Relaxed surfaces of LaNiSn2 (Cmcm)

Miller indices refer to the conventional cell with roughly a = 4.5 Å, b = 18.0 Å, c = 4.5 Å. A slab's termination, or an adsorbate's site, needn't be the most stable one. Unless it was free, the lattice is the bulk crystal's, which may come from another functional.

A (131) slab (6 La, 6 Ni and 12 Sn atoms), relaxed in RPBE:
24
Lattice="6.5109 0 0 -1.6773 10.4993 0 0 0 23.1122" pbc="T T F"
Ni 2.329 0.336 8.477
Sn 2.596 2.834 8.525
Sn 0.431 4.757 8.48
Sn -0.974 8.847 8.547
Sn 2.429 8.962 8.58
La 5.762 1.489 8.675
La 3.894 5.95 9.037
Ni 0.801 7.064 9.476
Ni 3.996 9.388 10.8
La 2.406 0.124 11.16
Sn 3.939 3.374 11.163
Sn -0.837 7.507 11.517
Sn 2.316 7.534 11.595
Sn 5.728 1.168 11.949
La 0.75 4.417 11.952
Ni 3.994 5.653 12.312
Ni 0.678 7.977 13.636
La 4.096 9.091 14.075
La 3.905 3.053 14.438
Sn -0.951 6.079 14.532
Sn 0.56 1.708 14.588
Ni 0.827 4.206 14.635
Sn 2.453 6.194 14.565
Sn 1.048 10.284 14.632

A (131) slab with C added as an adsorbate (1 C, 6 La, 6 Ni and 12 Sn atoms), relaxed in RPBE with the first 15 atoms held:
25
Lattice="6.5109 0 0 -1.6773 10.4993 0 0 0 23.1122" pbc="T T F"
Ni 2.329 0.336 7.227
Sn 0.431 4.757 7.23
Sn 2.596 2.834 7.275
Sn -0.974 8.847 7.297
Sn 2.429 8.962 7.33
La 5.762 1.489 7.425
La 3.894 5.95 7.787
Ni 0.801 7.064 8.226
Ni 3.996 9.388 9.55
La 2.406 0.124 9.91
Sn 3.939 3.374 9.913
Sn -0.837 7.507 10.267
Sn 2.316 7.534 10.345
Sn 5.728 1.168 10.699
La 0.75 4.417 10.702
Ni 4.002 5.662 11.06
Ni 0.766 8.054 12.369
C 4.851 0.893 12.832
La 4.118 9.067 12.791
Sn 0.69 1.737 13.241
La 4.042 3.147 13.283
Sn -0.893 6.186 13.3
Sn 2.43 6.165 13.271
Ni 0.725 4.217 13.413
Sn 1.167 10.265 13.624

A (131) slab with C added as an adsorbate (1 C, 6 La, 6 Ni and 12 Sn atoms), relaxed in RPBE with the first 15 atoms held:
25
Lattice="6.5109 0 0 -1.6773 10.4993 0 0 0 23.1122" pbc="T T F"
Ni 2.329 0.336 7.227
Sn 0.431 4.757 7.23
Sn 2.596 2.834 7.275
Sn -0.974 8.847 7.297
Sn 2.429 8.962 7.33
La 5.762 1.489 7.425
La 3.894 5.95 7.787
Ni 0.801 7.064 8.226
Ni 3.996 9.388 9.55
La 2.406 0.124 9.91
Sn 3.939 3.374 9.913
Sn -0.837 7.507 10.267
Sn 2.316 7.534 10.345
Sn 5.728 1.168 10.699
La 0.75 4.417 10.702
Ni 4.004 5.675 11.11
Ni 0.72 7.942 12.386
La 4.136 9.138 12.814
C -0.511 3.89 12.995
La 3.832 2.941 13.241
Sn -0.875 6.124 13.389
Sn 2.581 6.284 13.442
Sn 1.034 10.221 13.412
Sn 0.493 1.711 13.473
Ni 1.148 4.247 13.636
